Relaxed crystal structures

VCoSi (Pnma), relaxed in PBE:
{"group": "Pnma", "cell": {"a": 5.958, "b": 3.552, "c": 6.825}, "sites": [["V", "4c", 0.025, 0.25, 0.6778], ["Co", "4c", 0.1429, 0.25, 0.0609], ["Si", "4c", 0.7671, 0.25, 0.1241]]}

Ti3Co5B2 (P4/mbm), relaxed in PBE:
{"group": "P4/mbm", "cell": {"a": 8.434, "c": 3.054}, "sites": [["Ti", "2a", 0, 0, 0], ["Ti", "4g", 0.1743, 0.6743, 0], ["Co", "2c", 0, 0.5, 0.5], ["Co", "8j", 0.0708, 0.2205, 0.5], ["B", "4g", 0.6209, 0.1209, 0]]}

CrCo2B4 (Immm), relaxed in PBE:
{"group": "Immm", "cell": {"a": 2.937, "b": 12.301, "c": 2.969}, "sites": [["Cr", "2d", 0.5, 0, 0.5], ["Co", "4h", 0, 0.3158, 0.5], ["B", "4g", 0, 0.0706, 0], ["B", "4h", 0, 0.1486, 0.5]]}

CrCoB2 (Pnma), relaxed in PBE:
{"group": "Pnma", "cell": {"a": 5.803, "b": 2.986, "c": 7.831}, "sites": [["Cr", "4c", 0.8775, 0.25, 0.1224], ["Co", "4c", 0.5115, 0.25, 0.881], ["B", "4c", 0.8461, 0.25, 0.8329], ["B", "4c", 0.2603, 0.25, 0.0751]]}

CrCoB2 (Pmc21), relaxed in PBE:
{"group": "Pmc2_1", "cell": {"a": 2.949, "b": 4.057, "c": 5.449}, "sites": [["Cr", "2a", 0, 0.8789, 0.177], ["Co", "2b", 0.5, 0.6344, 0.8187], ["B", "2a", 0, 0.3808, 0.0327], ["B", "2b", 0.5, 0.1501, 0.9646]]}

MoCrCo2B6 (Amm2), relaxed in PBE:
{"group": "Amm2", "cell": {"a": 2.998, "b": 3.069, "c": 17.563}, "sites": [["Cr", "2a", 0, 0, 0.425], ["Mo", "2b", 0.5, 0, 0.5716], ["Co", "2a", 0, 0, 0.7033], ["Co", "2b", 0.5, 0, 0.2949], ["B", "2a", 0, 0, 0.0203], ["B", "2a", 0, 0, 0.1261], ["B", "2a", 0, 0, 0.8203], ["B", "2b", 0.5, 0, 0.9702], ["B", "2b", 0.5, 0, 0.873], ["B", "2b", 0.5, 0, 0.1809]]}

MoCrCo2B6 (Amm2), no spin, relaxed in PBE:
{"group": "Amm2", "cell": {"a": 3.008, "b": 3.04, "c": 17.587}, "sites": [["Cr", "2a", 0, 0, 0.425], ["Mo", "2b", 0.5, 0, 0.5715], ["Co", "2a", 0, 0, 0.7037], ["Co", "2b", 0.5, 0, 0.2955], ["B", "2a", 0, 0, 0.0206], ["B", "2a", 0, 0, 0.1263], ["B", "2a", 0, 0, 0.8202], ["B", "2b", 0.5, 0, 0.9705], ["B", "2b", 0.5, 0, 0.8729], ["B", "2b", 0.5, 0, 0.1811]]}

VMoCo2B6 (Amm2), relaxed in PBE:
{"group": "Amm2", "cell": {"a": 3.013, "b": 3.058, "c": 17.639}, "sites": [["V", "2a", 0, 0, 0.424], ["Mo", "2b", 0.5, 0, 0.5728], ["Co", "2a", 0, 0, 0.7042], ["Co", "2b", 0.5, 0, 0.2953], ["B", "2a", 0, 0, 0.0214], ["B", "2a", 0, 0, 0.1269], ["B", "2a", 0, 0, 0.8202], ["B", "2b", 0.5, 0, 0.9712], ["B", "2b", 0.5, 0, 0.873], ["B", "2b", 0.5, 0, 0.1813]]}

CrFeCoB4 (Imm2), relaxed in PBE:
{"group": "Imm2", "cell": {"a": 2.931, "b": 2.964, "c": 12.398}, "sites": [["Cr", "2a", 0, 0, 0.5], ["Co", "2b", 0, 0.5, 0.3176], ["Fe", "2b", 0, 0.5, 0.6847], ["B", "2a", 0, 0, 0.0696], ["B", "2a", 0, 0, 0.9298], ["B", "2b", 0, 0.5, 0.1484], ["B", "2b", 0, 0.5, 0.852]]}

CrCoB2 (Pmmn), relaxed in PBE:
{"group": "Pmmn", "origin": 2, "cell": {"a": 2.915, "b": 2.956, "c": 7.495}, "sites": [["Co", "2a", 0.25, 0.25, 0.1077], ["Cr", "2b", 0.25, 0.75, 0.3938], ["B", "2a", 0.25, 0.25, 0.8316], ["B", "2b", 0.25, 0.75, 0.6948]]}

CrCoB2 (I-4m2), relaxed in PBE:
{"group": "I-4m2", "cell": {"a": 2.939, "c": 14.957}, "sites": [["Co", "4f", 0, 0.5, 0.0542], ["Cr", "4e", 0, 0, 0.1971], ["B", "4f", 0, 0.5, 0.9162], ["B", "4e", 0, 0, 0.3476]]}
